Relaxed structures: P4/mbm RbAlF4(001) on Pnma SrCO3(101)

2 cells of RbAlF4(001) on 1 of SrCO3(101), with [100] along [010]; the film is strained by +1.3% and +0.7% in the plane and −0.4% along its normal. The learned potential PET-MAD placed the film on the substrate, for up to three pairs of terminations. DFT then relaxed up to 6 Å on each side of the interface, with the rest of the substrate held and the rest of the film rigid, and the same atoms of each slab alone.

The interface (12 Al, 16 C, 48 F, 48 O, 12 Rb and 16 Sr atoms), relaxed in r2SCAN+rVV10:
152
Lattice="5.1074 0 0 0 10.2787 0 0 0 51.2" pbc="T T F"
O 2.699 10.059 6.864
O 4.949 10.053 6.869
C 3.825 0.295 7.186
Sr 1.27 1.914 7.347
O 0.164 4.204 7.692
O 2.385 4.184 7.718
O 3.827 1.422 7.846
C 1.277 4.77 7.967
Sr 1.274 8.334 8.004
O 1.282 5.925 8.575
O 3.829 7.765 8.704
Sr 3.829 5.321 9.487
C 3.829 8.764 9.508
O 1.277 1.886 9.782
O 2.717 9.292 9.888
O 4.94 9.289 9.892
Sr 3.83 1.368 10.447
C 1.278 3.012 10.415
O 2.391 3.546 10.764
O 0.164 3.553 10.752
O 2.717 6.633 11.641
O 4.944 6.63 11.646
C 3.831 7.151 12.026
Sr 1.277 8.806 11.975
O 0.158 0.875 12.512
O 2.395 0.875 12.512
O 3.831 8.241 12.717
Sr 1.277 4.817 12.785
C 1.277 1.408 12.885
O 3.831 4.31 13.567
O 1.277 2.426 13.678
C 3.831 5.328 14.36
Sr 3.831 1.919 14.46
O 1.277 8.774 14.528
O 2.712 5.861 14.733
O 4.949 5.861 14.733
C 1.277 9.864 15.219
Sr 3.831 8.209 15.27
O 0.158 0.116 15.594
O 2.395 0.116 15.594
O 2.712 3.217 16.488
O 4.949 3.217 16.488
Sr 1.277 5.403 16.812
C 3.831 3.748 16.863
O 0.158 7.751 17.349
O 2.395 7.751 17.349
Sr 1.277 1.415 17.622
O 3.831 4.838 17.554
C 1.277 8.283 17.722
O 3.831 0.907 18.404
O 1.277 9.302 18.515
C 3.831 1.925 19.197
Sr 3.831 8.794 19.297
O 1.277 5.37 19.365
O 2.712 2.458 19.57
O 4.949 2.458 19.57
Sr 3.83 4.812 20.06
C 1.277 6.454 20.064
O 0.163 6.982 20.439
O 2.392 6.978 20.443
O 2.721 10.082 21.358
O 4.948 10.08 21.354
C 3.836 0.329 21.735
Sr 1.28 1.952 21.666
O 2.389 4.337 22.129
O 0.169 4.355 22.115
O 3.839 1.414 22.43
C 1.28 4.859 22.522
Sr 1.283 8.283 22.55
O 1.283 5.835 23.362
O 3.838 7.66 23.39
Sr 3.833 5.254 23.987
C 3.838 8.754 24.095
O 1.299 1.642 24.352
O 2.729 9.305 24.415
O 4.949 9.31 24.403
C 1.294 2.878 24.751
O 0.17 3.466 24.914
Sr 3.853 1.324 24.998
O 2.416 3.458 24.968
Rb 1.277 9.967 26.728
Rb 1.256 5.075 26.922
F 3.813 0.285 27.498
F 1.075 2.388 27.56
F 3.805 5.366 27.594
F 1.057 7.559 27.614
F 2.633 3.697 29.141
F 2.652 8.849 29.095
F 0.103 9.232 29.237
Al 3.743 0.04 29.29
Al 1.18 2.561 29.301
F 0.105 4.062 29.279
Al 3.746 5.165 29.338
Al 1.183 7.731 29.338
F 2.251 1.078 29.362
F 2.267 6.249 29.439
F 4.804 1.503 29.514
F 4.833 6.634 29.581
F 3.697 10.154 31.047
F 1.281 2.674 31.058
F 3.701 4.999 31.088
F 1.288 7.898 31.077
Rb 1.214 0.01 32.427
Rb 3.767 2.579 32.427
Rb 1.214 5.15 32.427
Rb 3.767 7.719 32.427
F 3.767 0.01 33.773
F 1.215 2.579 33.773
F 3.767 5.149 33.773
F 1.215 7.719 33.773
Al 3.767 0.01 35.531
F 2.254 1.055 35.531
F 4.809 1.533 35.531
Al 1.214 2.579 35.531
F 2.725 3.627 35.532
F 0.171 4.102 35.531
Al 3.767 5.149 35.531
F 2.254 6.195 35.531
F 4.809 6.672 35.531
Al 1.214 7.718 35.531
F 2.725 8.766 35.532
F 0.171 9.241 35.531
F 3.767 0.011 37.289
F 1.214 2.579 37.29
F 3.767 5.15 37.289
F 1.214 7.718 37.29
Rb 1.214 0.01 38.636
Rb 3.767 2.579 38.636
Rb 1.214 5.15 38.636
Rb 3.767 7.719 38.636
F 3.767 0.004 40.011
F 1.204 2.586 40.01
F 3.767 5.143 40.011
F 1.204 7.725 40.01
Al 3.76 0.008 41.77
F 2.279 1.089 41.752
F 4.818 1.511 41.768
Al 1.207 2.577 41.768
F 2.703 3.642 41.77
F 0.132 4.063 41.778
Al 3.76 5.147 41.77
F 2.279 6.228 41.752
F 4.818 6.65 41.768
Al 1.207 7.716 41.768
F 2.703 8.781 41.77
F 0.132 9.203 41.778
F 3.75 0.015 43.535
F 1.212 2.568 43.533
F 3.75 5.155 43.535
F 1.212 7.707 43.533
Rb 3.766 2.585 44.296
Rb 3.766 7.724 44.296

The strained slab of P4/mbm RbAlF4(001) alone (12 Al, 48 F and 12 Rb atoms), relaxed in r2SCAN+rVV10:
72
Lattice="5.1074 0 0 0 10.2787 0 0 0 30.72" pbc="T T F"
Rb 1.218 0.02 6.602
Rb 1.218 5.159 6.602
F 3.771 0.025 7.375
F 1.215 2.589 7.374
F 3.772 5.163 7.375
F 1.216 7.729 7.373
Al 3.771 0.022 9.135
F 2.269 1.082 9.139
F 4.843 1.51 9.149
Al 1.217 2.591 9.133
F 2.698 3.672 9.145
F 0.165 4.1 9.138
Al 3.771 5.161 9.135
F 2.269 6.221 9.139
F 4.842 6.65 9.148
Al 1.217 7.731 9.132
F 2.698 8.812 9.143
F 0.164 9.24 9.138
F 3.771 0.019 10.895
F 1.219 2.593 10.893
F 3.771 5.159 10.895
F 1.219 7.732 10.893
Rb 1.221 0.022 12.253
Rb 3.775 2.591 12.252
Rb 1.221 5.161 12.253
Rb 3.775 7.73 12.252
F 3.774 0.021 13.599
F 1.222 2.591 13.598
F 3.774 5.161 13.599
F 1.222 7.73 13.598
Al 3.775 0.021 15.357
F 2.262 1.067 15.356
F 4.816 1.544 15.356
Al 1.221 2.591 15.357
F 2.733 3.638 15.357
F 0.179 4.114 15.357
Al 3.775 5.161 15.357
F 2.262 6.206 15.356
F 4.816 6.684 15.356
Al 1.221 7.73 15.357
F 2.733 8.777 15.357
F 0.179 9.253 15.357
F 3.775 0.022 17.115
F 1.221 2.59 17.115
F 3.775 5.162 17.115
F 1.221 7.729 17.115
Rb 1.221 0.022 18.462
Rb 3.775 2.591 18.461
Rb 1.221 5.161 18.462
Rb 3.775 7.73 18.461
F 3.774 0.015 19.837
F 1.211 2.597 19.835
F 3.774 5.154 19.837
F 1.211 7.737 19.835
Al 3.767 0.02 21.596
F 2.286 1.1 21.577
F 4.826 1.523 21.593
Al 1.214 2.589 21.594
F 2.711 3.654 21.595
F 0.139 4.075 21.603
Al 3.767 5.159 21.596
F 2.286 6.24 21.577
F 4.826 6.662 21.593
Al 1.214 7.728 21.594
F 2.711 8.793 21.595
F 0.139 9.214 21.603
F 3.757 0.027 23.36
F 1.219 2.58 23.358
F 3.757 5.166 23.36
F 1.219 7.719 23.358
Rb 3.773 2.596 24.121
Rb 3.773 7.736 24.121
